Relaxed structures from a DFT study of an O vacancy near the interface of amorphous SiO2 on amorphous InGaZnO4 (model 2)

They can include metastable forms and reference structures, such as a clean host or a free molecule. Learned potentials proposed many of the starting structures, and made any amorphous part.

A periodic cell (Ga20In20O149Si35Zn20, charge +2), relaxed in r2SCAN:
244
Lattice="11 0 0 0 11 0 0 0 26.7144" pbc="T T T"
In 8.345 5.69 0.016
O 6.973 1.398 0.125
In 0.029 9.048 0.113
Zn 9.005 1.169 0.222
O 3.557 9.081 0.153
O 7.242 3.882 0.492
Zn 10.718 3.524 0.605
O 6.718 6.858 0.746
Zn 5.879 0.105 0.917
O 6.824 9.442 0.919
Ga 2.576 10.539 1.122
O 9.748 10.589 1.069
Zn 2.687 7.592 1.239
O 9.791 7.903 1.4
Zn 2.339 2.565 1.695
O 3.955 6.248 1.684
O 4.252 0.061 1.819
O 9.533 2.414 1.791
O 1.482 9.196 1.832
O 1.009 4.084 2.014
O 9.067 5.343 2.053
O 1.64 0.86 2.21
Zn 10.713 6.538 2.339
In 8.468 9.234 2.323
Zn 10.554 0.758 2.479
In 7.877 3.435 2.565
In 5.723 6.653 2.585
O 1.495 6.852 2.924
O 3.499 3.315 2.974
In 2.828 5.25 3.173
O 6.604 2.021 3.407
O 7.465 7.634 3.468
Ga 4.59 10.259 3.479
O 6.752 5.063 3.627
O 8.976 10.862 3.564
Ga 1.625 8.597 3.652
O 3.537 8.766 3.725
In 0.057 3.621 3.797
Ga 8.495 5.977 3.812
O 6.402 10.19 3.772
Zn 4.799 2.393 4.007
O 0.13 1.627 4.231
Zn 1.924 0.862 4.321
O 9.133 4.053 4.384
O 4.434 6.248 4.407
O 10.081 6.701 4.407
O 3.879 0.615 4.522
Ga 7.331 0.693 4.481
O 0.887 10.023 4.634
O 1.536 4.66 5.06
Zn 6.905 8.655 5.139
Zn 10.06 0.012 5.193
Ga 5.731 5.14 5.316
Ga 3.722 7.709 5.445
O 1.79 7.787 5.539
O 4.571 3.633 5.599
O 8.662 1.314 5.693
O 5.05 9.004 5.962
O 8.392 9.544 6.045
Ga 2.759 3.64 6.107
In 0.235 6.336 6.129
O 6.635 6.734 6.124
O 6.215 0.959 6.236
O 2.287 1.835 6.198
In 9.03 3.277 6.407
O 7.04 4.229 6.392
In 4.356 0.025 6.526
Ga 1.101 9.471 6.475
O 10.987 10.985 6.925
O 3.965 6.671 7.019
O 9.536 5.325 7.107
Zn 6.125 2.713 7.248
Zn 7.875 0.417 7.348
Ga 7.727 5.806 7.321
O 2.697 9.903 7.259
Ga 0.872 1.518 7.398
O 10.858 3.039 7.432
O 10.875 8.328 7.448
Zn 5.55 7.732 7.508
Ga 9.05 8.833 7.582
O 2.795 4.109 7.876
O 7.995 2.306 8.126
O 1.057 6.092 8.18
Ga 2.956 5.959 8.355
O 8.183 7.411 8.357
O 4.418 0.649 8.574
Zn 0.021 4.501 8.72
Zn 3.357 2.517 8.85
O 8.367 10.134 8.762
O 5.374 3.085 8.985
O 5.403 8.786 9.027
O 1.682 1.465 9.054
O 7.173 5.247 9.059
Ga 0.654 7.828 9.236
In 3.51 9.733 9.186
O 2.563 7.757 9.53
Ga 8.588 2.708 9.815
O 4.15 5.762 9.798
Ga 8.694 6.177 9.825
Ga 5.641 4.668 9.927
O 0.502 9.597 10.023
Zn 9.814 10.571 10.029
O 9.961 1.512 10.107
O 9.47 4.39 10.154
O 10.305 7.088 10.228
In 6.991 8.931 10.323
In 5.26 1.337 10.452
Ga 0.688 1.996 10.495
O 3.686 2.673 10.819
O 1.024 3.828 10.78
O 7.333 2.155 11.079
Ga 3.686 7.092 11.121
O 3.477 10.633 11.058
O 7.861 7.118 11.189
O 6.08 10.623 11.313
O 8.707 9.742 11.509
Ga 2.713 3.945 11.636
O 5.892 4.749 11.751
O 5.296 7.883 11.838
In 1.548 10.131 11.75
Zn 10.554 4.651 11.919
O 0.899 1.123 12.081
O 2.966 5.704 12.222
In 9.627 7.962 12.265
O 2.7 8.288 12.253
In 7.612 0.397 12.455
Zn 6.928 3.4 12.667
O 10.784 6.313 12.789
In 6.663 6.421 12.795
In 4.379 9.657 12.761
Zn 1.458 7.075 13.167
O 0.294 9.054 13.299
O 2.567 3.428 13.395
O 6.182 1.839 13.452
O 8.073 4.754 13.517
O 10.335 3.495 13.608
O 9.003 0.751 13.823
O 8.148 7.583 13.841
O 2.426 10.483 13.8
In 0.93 2.107 13.891
O 5.598 10.491 14.179
In 3.437 5.082 14.263
O 5.225 6.267 14.41
Si 1.12 9.854 14.495
Si 9.164 4.129 14.58
Si 5.606 1.014 14.74
O 0.159 0.083 14.986
O 2.128 6.517 15.04
Si 9.513 0.007 15.134
O 4.149 1.583 15.171
O 8.937 9.522 15.306
O 8.297 3.052 15.425
Si 8.135 8.134 15.367
O 1.638 2.501 15.721
O 9.832 5.071 15.741
Si 5.259 7.261 15.733
O 3.964 8.236 15.704
O 6.563 8.177 15.787
O 1.389 8.914 15.772
O 6.59 1.18 16.028
Si 3.167 2.432 16.116
Si 2.45 7.742 16.077
O 3.852 4.016 16.159
O 9.179 0.809 16.483
Si 7.976 1.882 16.491
O 8.836 7.278 16.527
O 5.089 6.236 16.972
Si 9.379 5.873 17.087
Si 4.647 4.757 17.435
O 3.218 1.92 17.628
O 2.387 7.39 17.643
O 5.92 3.887 17.811
O 8.231 5.088 17.907
O 7.977 2.441 18.002
O 10.545 6.202 18.168
O 0.778 0.785 18.43
Si 7.387 3.849 18.505
O 3.665 4.843 18.687
Si 2.127 1.678 18.785
Si 2.179 7.713 19.228
O 1.547 3.086 19.321
O 10.006 9.802 19.339
O 2.468 9.272 19.536
Si 10.859 0.176 19.628
Si 0.086 6.587 19.659
O 3.052 0.863 19.846
O 7.309 3.894 20.109
O 3.269 6.946 20.143
Si 3.794 5.427 20.203
O 9.815 1.194 20.357
O 0.39 5.186 20.457
O 10.062 7.513 20.546
Si 2.481 10.534 20.567
Si 1.395 3.92 20.693
O 5.302 5.443 20.71
Si 9.446 9.016 20.688
O 0.932 10.859 20.825
O 7.842 8.971 21.018
O 2.839 4.521 21.13
Si 6.485 4.545 21.345
Si 9.368 0.635 21.829
O 0.97 2.848 21.815
O 7.755 0.496 21.941
O 9.871 10.044 21.919
O 3.23 10.31 21.949
O 5.81 3.385 22.244
O 7.424 5.529 22.183
Si 7.295 9.945 22.243
O 5.701 9.797 22.31
O 9.995 1.578 22.978
Si 4.446 10.568 22.963
O 4.864 1.111 23.194
Si 0.449 2.263 23.211
O 9.654 4.943 23.393
O 8.932 7.373 23.419
Si 5.269 2.628 23.545
Si 8.31 5.864 23.485
O 7.854 9.667 23.753
O 1.35 1.188 24.052
O 3.908 3.305 24.173
O 0.524 3.48 24.269
O 0.95 6.026 24.296
Si 8.908 8.638 24.428
O 3.972 9.959 24.385
Si 10.806 4.893 24.499
O 6.415 2.751 24.708
O 7.535 5.591 24.85
O 3.221 7.388 24.816
O 10.312 9.218 24.916
Si 2.073 6.394 25.401
Si 4.034 8.686 25.37
O 5.609 8.309 25.473
Si 1.189 1.268 25.672
Si 3.452 3.517 25.702
O 8.202 8.102 25.828
O 2.778 4.973 25.907
O 10.234 4.918 26.046
O 10.768 1.828 26.218
O 2.356 2.374 26.278
Si 6.347 2.852 26.326
O 1.53 10.823 26.313
O 1.321 7.16 26.617
Si 6.766 8.209 26.559
O 4.752 3.154 26.653

A periodic cell (Ga20In20O149Si35Zn20, charge +2), relaxed in r2SCAN:
244
Lattice="11 0 0 0 11 0 0 0 26.7144" pbc="T T T"
O 3.577 8.999 0.032
O 7.054 1.308 0.148
In 8.464 5.643 0.073
In 0.087 8.941 0.072
Zn 9.086 1.061 0.24
O 7.324 3.817 0.483
Zn 10.787 3.414 0.619
O 6.807 6.804 0.715
O 6.866 9.364 0.903
Zn 5.958 0.042 0.986
O 9.832 10.457 0.992
Ga 2.622 10.447 1.107
Zn 2.742 7.509 1.188
O 9.812 7.725 1.283
O 4.038 6.223 1.706
O 9.581 2.327 1.774
Zn 2.387 2.505 1.782
O 1.548 9.084 1.8
O 4.293 10.942 1.798
O 1.048 4.026 2.018
O 9.124 5.252 2.085
O 1.687 0.778 2.159
Zn 10.783 6.474 2.342
In 8.579 9.16 2.256
Zn 10.628 0.675 2.446
In 7.952 3.385 2.575
In 5.803 6.645 2.585
O 3.563 3.302 3.013
O 1.546 6.786 2.959
In 2.913 5.235 3.211
O 6.644 1.974 3.35
O 7.533 7.611 3.455
Ga 4.605 10.232 3.501
O 8.989 10.786 3.518
Ga 1.685 8.542 3.647
O 6.8 5.046 3.657
In 0.119 3.593 3.826
Ga 8.549 5.945 3.827
O 3.578 8.73 3.761
O 6.406 10.16 3.783
Zn 4.878 2.38 4.047
O 0.211 1.613 4.245
Zn 1.962 0.791 4.257
Ga 7.43 0.637 4.382
O 9.19 4.053 4.409
O 10.121 6.7 4.418
O 3.901 0.617 4.494
O 4.48 6.256 4.462
O 0.951 9.98 4.606
Zn 10.109 0.097 5.146
O 1.581 4.647 5.088
Zn 6.918 8.658 5.127
Ga 5.783 5.16 5.341
Ga 3.76 7.713 5.503
O 8.644 1.362 5.63
O 4.632 3.641 5.622
O 1.829 7.768 5.583
O 5.056 9.033 6.016
Ga 2.816 3.616 6.102
In 0.278 6.347 6.133
O 8.348 9.588 6.066
O 6.663 6.792 6.166
O 6.169 1.016 6.277
O 2.396 1.808 6.265
In 9.03 3.287 6.411
In 4.319 0.098 6.528
O 7.065 4.289 6.463
Ga 1.123 9.498 6.458
O 0.012 -0.001 6.92
O 4.002 6.711 7.132
O 9.551 5.388 7.182
Zn 7.848 0.457 7.256
Zn 6.126 2.743 7.292
O 2.709 9.912 7.283
Ga 0.895 1.541 7.366
O 10.899 3.09 7.391
Ga 7.731 5.864 7.371
O 10.898 8.363 7.471
Ga 9.095 8.898 7.546
Zn 5.572 7.819 7.557
O 2.825 4.118 7.863
O 8.032 2.353 8.12
O 1.087 6.171 8.242
Ga 2.955 5.918 8.376
O 8.192 7.53 8.421
O 4.427 0.67 8.624
Zn 10.976 4.58 8.672
O 8.433 10.233 8.73
Zn 3.356 2.52 8.84
O 1.663 1.492 9.047
O 5.435 3.111 9.076
O 7.081 5.428 9.13
O 5.377 8.757 9.172
In 3.495 9.813 9.213
Ga 0.662 7.898 9.268
O 2.583 7.861 9.666
Ga 8.588 2.806 9.784
Ga 8.67 6.29 9.875
Zn 9.958 10.708 9.893
Ga 5.586 4.718 9.956
O 3.926 5.627 9.992
O 0.588 9.682 10.039
O 9.97 1.639 10.088
In 7.152 9.091 10.149
O 9.423 4.509 10.166
O 10.3 7.192 10.291
Ga 0.701 2.18 10.421
In 5.189 1.392 10.514
O 1.025 4.024 10.691
O 3.603 2.733 10.841
O 7.396 2.241 11.118
O 3.51 10.771 11.11
Ga 3.57 7.242 11.193
O 7.827 7.256 11.256
O 6.145 10.65 11.329
O 8.813 9.89 11.423
Ga 2.771 4.215 11.462
O 5.812 4.835 11.82
In 1.549 10.337 11.809
Zn 10.603 4.824 11.884
O 0.824 1.287 11.988
O 5.174 7.818 12.019
In 7.768 0.518 12.334
O 2.776 5.954 12.293
In 9.574 8.089 12.268
O 2.653 8.576 12.439
In 4.552 9.74 12.641
Zn 6.815 3.433 12.654
In 6.62 6.475 12.832
O 10.66 6.433 12.923
Zn 1.331 7.293 13.133
O 2.548 3.649 13.243
O 6.111 1.799 13.328
O 0.122 9.287 13.285
O 10.316 3.441 13.468
O 7.977 4.708 13.629
In 1.136 2.194 13.813
O 1.888 0.097 14.014
O 7.941 7.669 13.983
O 8.124 10.981 14.217
In 3.236 5.239 14.281
O 5.093 10.629 14.371
Si 9.149 3.951 14.475
Si 5.382 1.18 14.645
Si 0.706 10.16 14.552
O 5.06 6.297 14.796
O 4.014 2.039 14.911
O 1.954 6.697 15.062
O 10.586 0.152 15.169
O 8.418 2.743 15.285
Si 9.045 10.737 15.476
Si 7.963 7.987 15.56
O 1.626 2.976 15.671
O 9.846 4.765 15.745
O 1.158 9.135 15.719
O 3.77 8.476 15.755
Si 5.022 7.487 15.886
O 8.972 9.177 15.903
O 6.213 1.52 16.023
Si 2.212 7.987 15.996
Si 3.127 2.68 16.077
O 6.419 8.209 16.09
O 3.885 4.236 16.343
Si 7.708 1.902 16.468
O 8.488 6.805 16.55
O 8.58 0.588 16.769
Si 9.548 5.714 16.962
O 3.205 1.785 17.399
Si 4.699 4.982 17.544
O 4.533 6.719 17.459
O 6.299 4.831 17.558
O 2.144 7.69 17.598
O 7.719 2.713 17.886
O 10.803 6.091 17.932
O 0.968 0.308 18.143
Si 2.162 1.368 18.55
O 8.802 5.045 18.459
Si 7.376 4.107 18.554
Si 3.394 7.669 18.587
O 4.069 4.496 18.918
O 1.523 2.731 19.144
O 3.906 9.088 19.129
O 10.099 9.272 19.134
Si 0.258 10.422 19.333
Si 10.208 5.682 19.408
O 3.127 0.629 19.619
O 3.174 6.715 19.832
O 1.512 9.612 20.014
O 6.946 4.091 20.071
Si 3.051 10.109 20.149
O 10.902 4.481 20.182
O 10.594 0.565 20.291
Si 3.655 5.248 20.311
O 9.866 6.94 20.321
Si 1.202 3.512 20.511
Si 9.534 8.546 20.517
O 2.416 4.489 20.949
O 7.959 8.643 20.911
O 4.95 5.386 21.227
O 8.201 0.15 21.503
Si 6.301 4.528 21.519
Si 9.822 0.102 21.65
O 1.063 2.468 21.705
O 10.22 9.474 21.699
O 3.501 10.141 21.672
Si 7.514 9.763 22.056
O 5.924 9.73 22.157
O 5.857 3.187 22.267
O 7.357 5.457 22.252
Si 4.607 10.388 22.83
O 10.262 1.051 22.866
O 4.969 0.926 23.174
Si 0.566 1.977 23.161
O 9.65 4.866 23.341
O 8.933 7.284 23.363
Si 8.322 5.789 23.524
Si 5.331 2.438 23.596
O 8.106 9.652 23.563
O 1.546 1.076 24.081
O 0.433 3.281 24.071
O 3.967 3.115 24.192
O 4.035 9.696 24.156
O 1.019 5.796 24.263
Si 10.819 4.714 24.437
Si 9.017 8.561 24.365
O 6.491 2.615 24.722
O 3.274 7.213 24.764
O 10.459 9.031 24.827
O 7.604 5.539 24.911
Si 4.077 8.535 25.289
Si 2.123 6.233 25.375
O 5.661 8.203 25.426
Si 1.28 1.164 25.698
Si 3.532 3.38 25.732
O 8.233 8.144 25.742
O 2.86 4.835 25.893
O 10.27 4.736 25.982
O 10.847 1.741 26.172
O 2.43 2.266 26.305
O 1.584 10.703 26.293
Si 6.441 2.759 26.354
Si 6.821 8.152 26.523
O 1.377 7.012 26.578
O 4.842 3.048 26.663

A periodic cell (Ga20In20O149Si35Zn20, charge +1, net moment 1 μB), relaxed in r2SCAN:
244
Lattice="11 0 0 0 11 0 0 0 26.7144" pbc="T T T"
O 3.509 9.004 0.05
O 7.006 1.408 0.097
In 8.488 5.755 0.144
In 0.022 8.982 0.05
Zn 9.048 1.105 0.231
O 7.295 3.923 0.523
Zn 10.752 3.455 0.635
O 6.815 6.901 0.753
O 6.775 9.457 0.898
O 9.768 10.479 0.965
Zn 5.942 0.185 1.05
Ga 2.571 10.466 1.114
Zn 2.663 7.51 1.198
O 9.722 7.715 1.208
O 3.997 6.239 1.678
O 9.532 2.346 1.75
Zn 2.348 2.503 1.828
O 1.462 9.111 1.782
O 4.246 10.979 1.787
O 1.023 4.026 2.026
O 9.128 5.269 2.118
O 1.631 0.785 2.155
In 8.501 9.187 2.244
Zn 10.719 6.544 2.375
Zn 10.571 0.696 2.458
In 7.924 3.407 2.596
In 5.756 6.66 2.588
O 1.512 6.81 2.92
O 3.584 3.33 2.96
In 2.881 5.244 3.199
O 6.608 1.956 3.304
O 7.505 7.625 3.453
Ga 4.573 10.239 3.485
O 8.955 10.797 3.507
O 6.771 5.058 3.646
Ga 1.642 8.564 3.64
O 3.538 8.738 3.707
O 6.381 10.171 3.746
In 0.094 3.623 3.849
Ga 8.512 5.958 3.856
Zn 4.848 2.384 4.035
O 0.168 1.632 4.232
Zn 1.92 0.807 4.288
Ga 7.379 0.649 4.405
O 9.152 4.063 4.415
O 4.458 6.263 4.43
O 10.093 6.728 4.416
O 3.871 0.623 4.482
O 0.915 9.999 4.603
Zn 10.077 0.091 5.148
O 1.58 4.66 5.074
Zn 6.899 8.671 5.118
Ga 5.752 5.161 5.339
Ga 3.728 7.72 5.468
O 1.802 7.78 5.544
O 8.628 1.364 5.624
O 4.603 3.64 5.604
O 5.032 9.032 5.957
Ga 2.793 3.618 6.113
In 0.256 6.358 6.141
O 6.653 6.778 6.147
O 8.334 9.586 6.064
O 6.168 0.997 6.229
O 2.357 1.809 6.247
In 9.018 3.278 6.421
O 7.043 4.274 6.443
In 4.306 0.093 6.517
Ga 1.098 9.499 6.459
O 10.992 10.997 6.921
O 3.979 6.705 7.072
O 9.541 5.368 7.162
Zn 7.845 0.44 7.265
Zn 6.115 2.727 7.274
O 2.695 9.901 7.262
Ga 0.884 1.528 7.385
O 10.887 3.073 7.399
Ga 7.721 5.848 7.362
Zn 5.55 7.809 7.513
O 10.883 8.347 7.457
Ga 9.072 8.878 7.551
O 2.811 4.117 7.871
O 8.016 2.326 8.118
O 1.083 6.151 8.232
Ga 2.966 5.929 8.364
O 8.193 7.49 8.409
O 4.406 0.671 8.599
Zn 10.981 4.561 8.672
O 8.412 10.202 8.738
Zn 3.345 2.534 8.873
O 5.409 3.101 9.043
O 1.659 1.487 9.061
O 7.135 5.348 9.114
O 5.396 8.807 9.08
In 3.497 9.793 9.195
Ga 0.665 7.872 9.262
O 2.577 7.838 9.642
Ga 8.58 2.779 9.786
Ga 5.606 4.698 9.941
O 4.039 5.711 9.898
Ga 8.694 6.242 9.859
Zn 9.924 10.651 9.922
O 0.573 9.649 10.036
O 9.943 1.587 10.105
O 9.457 4.46 10.17
In 7.12 9.034 10.179
O 10.32 7.143 10.288
In 5.23 1.371 10.468
Ga 0.67 2.11 10.451
O 1.025 3.934 10.777
O 3.65 2.716 10.876
O 7.378 2.217 11.112
Ga 3.609 7.181 11.148
O 3.507 10.724 11.1
O 7.857 7.202 11.236
O 6.153 10.642 11.326
O 8.811 9.831 11.452
Ga 2.728 4.073 11.599
O 5.848 4.801 11.798
In 1.564 10.253 11.799
Zn 10.594 4.749 11.92
O 5.234 7.846 11.871
O 0.816 1.205 12.014
In 7.782 0.486 12.337
O 2.848 5.853 12.269
In 9.614 8.019 12.263
O 2.688 8.475 12.432
In 4.56 9.704 12.628
Zn 6.833 3.414 12.66
In 6.618 6.473 12.792
O 10.722 6.361 12.933
Zn 1.386 7.21 13.163
O 0.169 9.193 13.316
O 6.213 1.789 13.428
O 2.534 3.579 13.393
O 10.31 3.332 13.532
O 8.009 4.652 13.668
In 1.109 2.075 13.86
O 8.064 7.62 13.924
O 1.989 10.973 13.97
O 8.269 0.077 14.233
In 3.348 5.229 14.273
O 5.289 10.524 14.331
Si 9.162 3.903 14.527
O 5.162 6.378 14.498
Si 0.809 10.062 14.55
Si 5.503 1.068 14.695
O 4.073 1.805 14.987
O 10.728 0.102 15.181
O 2.064 6.63 15.188
O 8.434 2.788 15.467
Si 8.036 7.977 15.488
Si 9.171 10.724 15.469
O 9.917 4.774 15.74
Si 5.12 7.438 15.748
O 3.873 8.467 15.678
O 1.256 9.07 15.747
O 1.627 2.646 15.774
O 6.493 8.232 15.938
O 9.064 9.152 15.852
Si 2.367 7.969 16.043
O 6.308 1.373 16.109
Si 3.176 2.531 16.081
O 3.911 4.085 16.246
O 8.495 6.799 16.538
Si 7.782 1.819 16.573
O 8.737 0.542 16.804
Si 9.544 5.702 16.947
O 4.733 6.512 17.045
Si 4.683 4.952 17.414
O 3.281 1.781 17.521
O 6.229 4.525 17.614
O 2.285 7.849 17.69
O 10.756 6.096 17.977
O 1.036 0.214 18.127
O 7.779 2.548 18.055
O 8.762 4.985 18.437
Si 2.097 1.427 18.539
Si 7.363 3.978 18.609
O 3.841 4.779 18.763
O 1.35 2.751 19.077
Si 2.764 8.207 19.143
O 10.16 9.18 19.137
Si 0.297 10.33 19.274
Si 10.101 5.639 19.409
O 3.981 9.262 19.439
O 2.934 0.804 19.799
O 1.682 9.422 19.898
O 6.987 4.116 20.144
O 2.889 6.92 20.065
O 10.815 4.479 20.226
Si 3.526 5.423 20.212
O 10.8 0.429 20.338
O 9.73 6.897 20.327
Si 3.146 10.34 20.344
Si 1.149 3.538 20.477
Si 9.473 8.501 20.522
O 2.376 4.513 20.851
O 7.901 8.714 20.866
O 4.889 5.491 21.052
O 8.294 0.181 21.387
Si 6.203 4.633 21.494
Si 9.896 0.036 21.652
O 1.057 2.493 21.677
O 10.221 9.393 21.691
O 3.395 10.4 21.891
Si 7.484 9.874 21.986
O 5.883 9.943 22.085
O 5.705 3.312 22.255
O 7.189 5.559 22.329
O 10.321 0.994 22.853
Si 4.636 10.538 22.955
Si 0.561 2.014 23.142
O 5.025 1.047 23.329
O 9.544 4.984 23.344
O 8.797 7.398 23.336
O 8.07 9.783 23.492
Si 5.295 2.607 23.645
Si 8.215 5.896 23.561
O 0.282 3.323 23.99
O 1.571 1.187 24.089
O 3.909 3.229 24.224
O 0.954 5.819 24.234
O 4.106 9.761 24.234
Si 8.936 8.671 24.341
Si 10.726 4.763 24.419
O 6.478 2.851 24.727
O 3.178 7.29 24.715
O 10.399 9.094 24.784
O 7.581 5.685 24.99
Si 2.043 6.294 25.348
Si 4.029 8.548 25.321
O 5.585 8.138 25.459
Si 1.268 1.229 25.708
O 8.14 8.338 25.715
Si 3.484 3.473 25.773
O 2.794 4.921 25.904
O 10.225 4.763 25.973
O 10.823 1.79 26.15
O 2.4 2.338 26.323
O 1.57 10.756 26.269
Si 6.417 2.891 26.37
O 1.296 7.081 26.54
Si 6.759 8.229 26.541
O 4.811 3.152 26.675

A periodic cell (Ga20In20O149Si35Zn20, charge +1, net moment 1 μB), relaxed in r2SCAN:
244
Lattice="11 0 0 0 11 0 0 0 26.7144" pbc="T T T"
O 3.568 8.994 0.026
O 7.053 1.309 0.138
In 8.473 5.656 0.09
In 0.084 8.936 0.074
Zn 9.085 1.052 0.238
O 7.322 3.823 0.478
Zn 10.782 3.409 0.624
O 6.807 6.816 0.711
O 6.865 9.378 0.901
Zn 5.975 0.066 1.037
O 9.83 10.448 0.989
Ga 2.618 10.445 1.107
Zn 2.733 7.503 1.192
O 9.798 7.708 1.263
O 4.036 6.219 1.694
O 9.567 2.317 1.757
Zn 2.378 2.496 1.799
O 1.538 9.081 1.792
O 4.288 10.936 1.797
O 1.042 4.012 2.019
O 9.123 5.242 2.085
O 1.681 0.771 2.153
In 8.575 9.155 2.261
Zn 10.77 6.476 2.356
Zn 10.616 0.674 2.453
In 7.947 3.375 2.578
In 5.796 6.643 2.584
O 1.546 6.784 2.939
O 3.592 3.31 2.972
In 2.913 5.23 3.209
O 6.635 1.952 3.328
O 7.533 7.603 3.451
Ga 4.597 10.222 3.504
O 8.977 10.786 3.514
O 6.792 5.038 3.649
Ga 1.678 8.536 3.647
O 3.571 8.72 3.747
In 0.119 3.598 3.842
Ga 8.54 5.933 3.832
O 6.402 10.152 3.768
Zn 4.873 2.374 4.038
O 0.199 1.609 4.228
Zn 1.951 0.788 4.273
Ga 7.41 0.633 4.404
O 9.178 4.046 4.402
O 10.12 6.692 4.405
O 3.897 0.612 4.489
O 4.477 6.253 4.453
O 0.942 9.978 4.599
Zn 10.096 0.088 5.146
O 1.594 4.647 5.07
Zn 6.917 8.651 5.128
Ga 5.776 5.155 5.34
Ga 3.754 7.707 5.501
O 8.647 1.366 5.628
O 4.626 3.632 5.608
O 1.825 7.765 5.568
O 5.054 9.027 6.001
Ga 2.812 3.613 6.101
In 0.268 6.35 6.14
O 8.352 9.585 6.054
O 6.18 1.005 6.247
O 2.378 1.806 6.242
O 6.658 6.788 6.158
In 9.027 3.29 6.416
In 4.325 0.09 6.525
O 7.056 4.285 6.459
Ga 1.117 9.497 6.456
O 0.009 -0.001 6.913
O 3.999 6.705 7.124
O 9.541 5.384 7.17
Zn 7.856 0.465 7.264
Zn 6.123 2.736 7.289
O 2.708 9.905 7.27
Ga 0.891 1.541 7.365
O 10.904 3.096 7.377
Ga 7.724 5.864 7.371
O 10.895 8.359 7.461
Ga 9.091 8.897 7.545
Zn 5.566 7.817 7.558
O 2.824 4.118 7.858
O 8.026 2.353 8.119
O 1.081 6.168 8.237
Ga 2.951 5.92 8.377
O 8.19 7.527 8.415
O 4.43 0.669 8.608
Zn 10.979 4.574 8.681
O 8.433 10.233 8.726
Zn 3.362 2.523 8.84
O 1.67 1.49 9.038
O 5.428 3.11 9.067
O 7.077 5.428 9.127
O 5.371 8.763 9.166
In 3.485 9.817 9.211
Ga 0.66 7.897 9.27
O 2.581 7.854 9.657
Ga 8.588 2.805 9.788
Ga 8.665 6.291 9.877
Zn 9.957 10.707 9.898
Ga 5.584 4.714 9.955
O 3.923 5.623 9.989
O 0.593 9.683 10.031
O 9.98 1.642 10.057
O 9.42 4.51 10.165
In 7.146 9.095 10.156
O 10.298 7.192 10.293
Ga 0.707 2.176 10.416
In 5.189 1.387 10.512
O 1.019 4.024 10.683
O 3.595 2.731 10.839
O 7.403 2.241 11.124
O 3.51 10.779 11.109
Ga 3.571 7.249 11.187
O 7.826 7.256 11.263
O 6.151 10.648 11.346
O 8.824 9.894 11.429
Ga 2.768 4.221 11.453
O 5.806 4.832 11.821
In 1.548 10.338 11.809
Zn 10.601 4.827 11.88
O 0.812 1.284 11.987
O 5.17 7.817 12.027
In 7.779 0.517 12.349
O 2.763 5.964 12.281
In 9.576 8.09 12.271
O 2.651 8.583 12.444
Zn 6.813 3.433 12.647
In 4.558 9.747 12.642
In 6.618 6.476 12.838
O 10.657 6.43 12.93
Zn 1.328 7.297 13.131
O 2.534 3.66 13.239
O 0.125 9.289 13.306
O 6.14 1.799 13.357
O 10.31 3.433 13.474
O 7.97 4.702 13.651
In 1.135 2.204 13.81
O 1.882 0.116 14.03
O 7.945 7.672 14.002
O 8.114 10.959 14.242
In 3.255 5.256 14.258
O 5.079 10.637 14.389
Si 9.146 3.942 14.482
Si 0.708 10.17 14.565
Si 5.387 1.184 14.658
O 5.076 6.307 14.825
O 4.027 2.062 14.911
O 1.962 6.71 15.066
O 10.581 0.151 15.192
O 8.426 2.738 15.311
Si 9.043 10.728 15.496
Si 7.968 7.988 15.575
O 1.627 2.973 15.681
O 1.172 9.154 15.74
O 9.852 4.758 15.751
O 3.778 8.487 15.787
Si 5.034 7.501 15.902
O 8.981 9.17 15.937
O 6.21 1.518 16.048
Si 2.216 7.994 16.003
Si 3.132 2.692 16.075
O 6.43 8.221 16.123
O 3.888 4.24 16.365
Si 7.707 1.896 16.485
O 8.489 6.8 16.566
O 8.576 0.581 16.792
Si 9.555 5.711 16.961
O 3.218 1.786 17.395
O 4.54 6.725 17.486
O 6.308 4.838 17.569
Si 4.705 4.987 17.553
O 2.144 7.687 17.608
O 7.718 2.709 17.907
O 10.809 6.088 17.934
O 0.976 0.312 18.138
Si 2.173 1.371 18.539
O 8.811 5.04 18.468
Si 7.381 4.109 18.561
Si 3.399 7.664 18.588
O 4.086 4.5 18.934
O 1.533 2.732 19.141
O 3.908 9.084 19.136
O 10.106 9.271 19.127
Si 0.263 10.426 19.324
Si 10.212 5.678 19.406
O 3.134 0.63 19.613
O 3.173 6.717 19.843
O 1.513 9.62 20.016
O 6.952 4.104 20.081
Si 3.055 10.111 20.146
O 10.91 4.48 20.186
O 10.591 0.568 20.278
Si 3.658 5.252 20.32
O 9.874 6.94 20.32
Si 1.209 3.509 20.509
Si 9.541 8.546 20.509
O 7.964 8.643 20.902
O 2.421 4.486 20.954
O 4.949 5.392 21.244
O 8.199 0.151 21.484
Si 6.301 4.534 21.527
Si 9.82 0.105 21.637
O 1.069 2.46 21.697
O 10.222 9.479 21.691
O 3.505 10.148 21.669
Si 7.517 9.764 22.045
O 5.927 9.726 22.15
O 5.86 3.185 22.263
O 7.352 5.462 22.266
Si 4.612 10.387 22.828
O 10.257 1.055 22.854
O 4.982 0.923 23.173
Si 0.565 1.975 23.154
O 9.652 4.877 23.339
O 8.929 7.295 23.359
Si 8.325 5.799 23.533
O 8.115 9.666 23.549
Si 5.336 2.438 23.595
O 1.541 1.072 24.072
O 0.429 3.282 24.055
O 4.036 9.693 24.149
O 3.97 3.11 24.185
O 1.024 5.793 24.254
Si 10.82 4.715 24.436
Si 9.017 8.572 24.362
O 6.498 2.623 24.717
O 3.277 7.211 24.752
O 10.462 9.033 24.822
O 7.616 5.554 24.923
Si 4.076 8.534 25.288
Si 2.127 6.232 25.367
O 5.659 8.207 25.423
Si 1.278 1.161 25.692
Si 3.532 3.375 25.727
O 8.225 8.17 25.733
O 2.865 4.832 25.88
O 10.274 4.732 25.978
O 10.844 1.738 26.157
O 2.428 2.263 26.29
O 1.586 10.701 26.284
Si 6.444 2.762 26.351
Si 6.818 8.166 26.524
O 1.378 7.012 26.565
O 4.844 3.045 26.652
